Relaxed structures from a DFT study of BNB adsorbed on Ru(0001)

They can include metastable forms and reference structures, such as a clean host or a free molecule. Learned potentials proposed many of the starting structures, and made any amorphous part.

A slab (B2NRu64), relaxed in rev-vdW-DF2 with the first 32 atoms held:
67
Lattice="10.8425 0 0 -5.4212 9.3898 0 0 0 22.5" pbc="T T F"
Ru 0 1.565 6
Ru 2.711 1.565 6
Ru 5.421 1.565 6
Ru 8.132 1.565 6
Ru -1.355 3.912 6
Ru 1.355 3.912 6
Ru 4.066 3.912 6
Ru 6.777 3.912 6
Ru -2.711 6.26 6
Ru 0 6.26 6
Ru 2.711 6.26 6
Ru 5.421 6.26 6
Ru -4.066 8.607 6
Ru -1.355 8.607 6
Ru 1.355 8.607 6
Ru 4.066 8.607 6
Ru 1.355 0.783 8.138
Ru 4.066 0.783 8.138
Ru 6.777 0.783 8.138
Ru 9.487 0.783 8.138
Ru 0 3.13 8.138
Ru 2.711 3.13 8.138
Ru 5.421 3.13 8.138
Ru 8.132 3.13 8.138
Ru -1.355 5.477 8.138
Ru 1.355 5.477 8.138
Ru 4.066 5.477 8.138
Ru 6.777 5.477 8.138
Ru -2.711 7.825 8.138
Ru 0 7.825 8.138
Ru 2.711 7.825 8.138
Ru 5.421 7.825 8.138
Ru 0.016 1.57 10.245
Ru 8.132 1.568 10.249
Ru 4.071 3.88 10.22
Ru 2.717 1.555 10.277
Ru 5.429 1.555 10.277
Ru -1.348 3.911 10.264
Ru 1.37 3.918 10.27
Ru 6.778 3.919 10.271
Ru -2.708 6.259 10.274
Ru 0.012 6.258 10.275
Ru 2.718 6.255 10.274
Ru 5.426 6.256 10.275
Ru -4.064 8.607 10.288
Ru -1.347 8.599 10.278
Ru 1.362 8.608 10.284
Ru 4.073 8.62 10.266
Ru 1.375 0.796 12.333
Ru 4.069 0.778 12.334
Ru 6.764 0.796 12.335
Ru 0.008 3.141 12.326
Ru 2.712 3.127 12.323
Ru 5.43 3.132 12.321
Ru 8.127 3.136 12.326
Ru -1.352 5.479 12.328
Ru 1.338 5.474 12.346
Ru 6.797 5.478 12.341
Ru -2.7 7.823 12.334
Ru -0.006 7.823 12.335
Ru 9.495 0.895 12.369
Ru 4.07 5.404 12.361
Ru 2.674 7.829 12.388
Ru 5.463 7.831 12.386
B 4.021 6.607 13.937
B 4.036 9.001 13.883
N 3.979 7.814 14.571

A slab (B2NRu64), relaxed in rev-vdW-DF2 with the first 32 atoms held:
67
Lattice="10.8425 0 0 -5.4212 9.3898 0 0 0 22.5" pbc="T T F"
Ru 0 1.565 6
Ru 2.711 1.565 6
Ru 5.421 1.565 6
Ru 8.132 1.565 6
Ru -1.355 3.912 6
Ru 1.355 3.912 6
Ru 4.066 3.912 6
Ru 6.777 3.912 6
Ru -2.711 6.26 6
Ru 0 6.26 6
Ru 2.711 6.26 6
Ru 5.421 6.26 6
Ru -4.066 8.607 6
Ru -1.355 8.607 6
Ru 1.355 8.607 6
Ru 4.066 8.607 6
Ru 1.355 0.783 8.138
Ru 4.066 0.783 8.138
Ru 6.777 0.783 8.138
Ru 9.487 0.783 8.138
Ru 0 3.13 8.138
Ru 2.711 3.13 8.138
Ru 5.421 3.13 8.138
Ru 8.132 3.13 8.138
Ru -1.355 5.477 8.138
Ru 1.355 5.477 8.138
Ru 4.066 5.477 8.138
Ru 6.777 5.477 8.138
Ru -2.711 7.825 8.138
Ru 0 7.825 8.138
Ru 2.711 7.825 8.138
Ru 5.421 7.825 8.138
Ru -0.003 1.564 10.248
Ru 6.808 3.925 10.22
Ru -4.062 8.591 10.245
Ru 2.703 1.553 10.266
Ru 5.427 1.563 10.275
Ru 8.127 1.561 10.271
Ru -1.343 3.911 10.277
Ru 1.359 3.906 10.285
Ru 4.074 3.908 10.274
Ru 5.423 6.245 10.27
Ru -2.699 6.259 10.276
Ru 0.011 6.256 10.278
Ru 2.718 6.25 10.275
Ru -1.354 8.606 10.288
Ru 1.358 8.606 10.274
Ru 4.071 8.602 10.264
Ru 6.786 0.764 12.342
Ru 9.479 0.784 12.326
Ru -0.018 3.134 12.335
Ru 8.135 3.122 12.32
Ru -1.35 5.476 12.334
Ru 1.354 5.483 12.335
Ru 4.06 5.494 12.345
Ru 6.78 5.478 12.323
Ru -2.712 7.801 12.333
Ru 0.007 7.816 12.334
Ru 2.711 7.822 12.328
Ru 5.416 7.812 12.326
Ru 1.261 0.72 12.369
Ru 4.081 0.744 12.386
Ru 2.689 3.159 12.388
Ru 5.488 3.163 12.361
B 2.358 1.387 13.883
B 4.426 2.595 13.937
N 3.364 2.02 14.57

A slab (B2NRu64), relaxed in rev-vdW-DF2 with the first 32 atoms held:
67
Lattice="10.8425 0 0 -5.4212 9.3898 0 0 0 22.5" pbc="T T F"
Ru 0 1.565 6
Ru 2.711 1.565 6
Ru 5.421 1.565 6
Ru 8.132 1.565 6
Ru -1.355 3.912 6
Ru 1.355 3.912 6
Ru 4.066 3.912 6
Ru 6.777 3.912 6
Ru -2.711 6.26 6
Ru 0 6.26 6
Ru 2.711 6.26 6
Ru 5.421 6.26 6
Ru -4.066 8.607 6
Ru -1.355 8.607 6
Ru 1.355 8.607 6
Ru 4.066 8.607 6
Ru 1.355 0.783 8.138
Ru 4.066 0.783 8.138
Ru 6.777 0.783 8.138
Ru 9.487 0.783 8.138
Ru 0 3.13 8.138
Ru 2.711 3.13 8.138
Ru 5.421 3.13 8.138
Ru 8.132 3.13 8.138
Ru -1.355 5.477 8.138
Ru 1.355 5.477 8.138
Ru 4.066 5.477 8.138
Ru 6.777 5.477 8.138
Ru -2.711 7.825 8.138
Ru 0 7.825 8.138
Ru 2.711 7.825 8.138
Ru 5.421 7.825 8.138
Ru 0.013 1.537 10.258
Ru 2.706 1.556 10.275
Ru 5.43 1.56 10.271
Ru 8.133 1.557 10.269
Ru -1.366 3.925 10.256
Ru 1.391 3.929 10.252
Ru 4.076 3.906 10.27
Ru 6.789 3.919 10.277
Ru -2.705 6.25 10.266
Ru -0.004 6.254 10.273
Ru 2.718 6.261 10.271
Ru 5.419 6.25 10.28
Ru -4.065 8.605 10.266
Ru -1.354 8.601 10.272
Ru 1.36 8.603 10.27
Ru 4.081 8.604 10.274
Ru 4.052 0.777 12.333
Ru 6.778 0.777 12.329
Ru 2.746 3.14 12.328
Ru 5.422 3.122 12.333
Ru 0.058 3.163 12.264
Ru 1.384 5.5 12.326
Ru 4.062 5.466 12.332
Ru 6.76 5.484 12.34
Ru -2.714 7.821 12.332
Ru -0.01 7.813 12.335
Ru 2.709 7.823 12.332
Ru 5.421 7.799 12.338
Ru 9.441 0.722 12.376
Ru 1.38 0.768 12.435
Ru 8.068 3.114 12.378
Ru -1.353 5.504 12.435
B 0.004 1.626 13.804
B -1.286 3.902 13.813
N -0.62 2.776 14.3

A slab (B2NRu64), relaxed in rev-vdW-DF2 with the first 32 atoms held:
67
Lattice="10.8425 0 0 -5.4212 9.3898 0 0 0 22.5" pbc="T T F"
Ru 0 1.565 6
Ru 2.711 1.565 6
Ru 5.421 1.565 6
Ru 8.132 1.565 6
Ru -1.355 3.912 6
Ru 1.355 3.912 6
Ru 4.066 3.912 6
Ru 6.777 3.912 6
Ru -2.711 6.26 6
Ru 0 6.26 6
Ru 2.711 6.26 6
Ru 5.421 6.26 6
Ru -4.066 8.607 6
Ru -1.355 8.607 6
Ru 1.355 8.607 6
Ru 4.066 8.607 6
Ru 1.355 0.783 8.138
Ru 4.066 0.783 8.138
Ru 6.777 0.783 8.138
Ru 9.487 0.783 8.138
Ru 0 3.13 8.138
Ru 2.711 3.13 8.138
Ru 5.421 3.13 8.138
Ru 8.132 3.13 8.138
Ru -1.355 5.477 8.138
Ru 1.355 5.477 8.138
Ru 4.066 5.477 8.138
Ru 6.777 5.477 8.138
Ru -2.711 7.825 8.138
Ru 0 7.825 8.138
Ru 2.711 7.825 8.138
Ru 5.421 7.825 8.138
Ru 6.807 3.924 10.221
Ru -4.062 8.591 10.244
Ru -0.002 1.563 10.251
Ru 2.704 1.553 10.266
Ru 5.426 1.562 10.275
Ru 8.127 1.561 10.27
Ru -1.343 3.91 10.276
Ru 1.358 3.907 10.283
Ru 4.075 3.909 10.274
Ru 5.423 6.244 10.271
Ru -2.699 6.258 10.277
Ru 0.011 6.256 10.277
Ru 2.718 6.25 10.275
Ru -1.355 8.607 10.288
Ru 1.358 8.605 10.274
Ru 4.071 8.602 10.264
Ru 6.785 0.765 12.34
Ru 9.48 0.783 12.326
Ru -0.019 3.133 12.334
Ru 8.134 3.122 12.321
Ru -1.35 5.476 12.333
Ru 1.353 5.484 12.334
Ru 4.061 5.496 12.347
Ru 6.781 5.477 12.323
Ru -2.711 7.801 12.333
Ru 0.007 7.817 12.334
Ru 2.711 7.821 12.327
Ru 5.417 7.814 12.326
Ru 1.265 0.719 12.371
Ru 4.082 0.743 12.385
Ru 2.688 3.163 12.386
Ru 5.487 3.16 12.363
B 2.35 1.411 13.884
B 4.404 2.63 13.937
N 3.326 2.087 14.574
